Relaxed crystal structures

Cs2CaMgCl6 (P4/mmm), relaxed in r2SCAN+rVV10:
{"group": "P4/mmm", "cell": {"a": 5.24, "c": 10.307}, "sites": [["Cs", "2h", 0.5, 0.5, 0.2416], ["Mg", "1a", 0, 0, 0], ["Ca", "1b", 0, 0, 0.5], ["Cl", "2f", 0, 0.5, 0], ["Cl", "2e", 0, 0.5, 0.5], ["Cl", "2g", 0, 0, 0.2361]]}

Cs2CaMgCl6 (P-3m1), relaxed in r2SCAN+rVV10:
{"group": "P-3m1", "cell": {"a": 7.261, "c": 6.498}, "sites": [["Cs", "2d", "1/3", "2/3", 0.7724], ["Mg", "1a", 0, 0, 0], ["Ca", "1b", 0, 0, 0.5], ["Cl", "6i", 0.1615, -0.1615, 0.2289]]}

Cs2MgBeCl6 (P-3m1), relaxed in r2SCAN:
{"group": "P-3m1", "cell": {"a": 7.234, "c": 5.936}, "sites": [["Cs", "2d", "1/3", "2/3", 0.7478], ["Be", "1a", 0, 0, 0], ["Mg", "1b", 0, 0, 0.5], ["Cl", "6i", 0.1497, -0.1497, 0.2309]]}
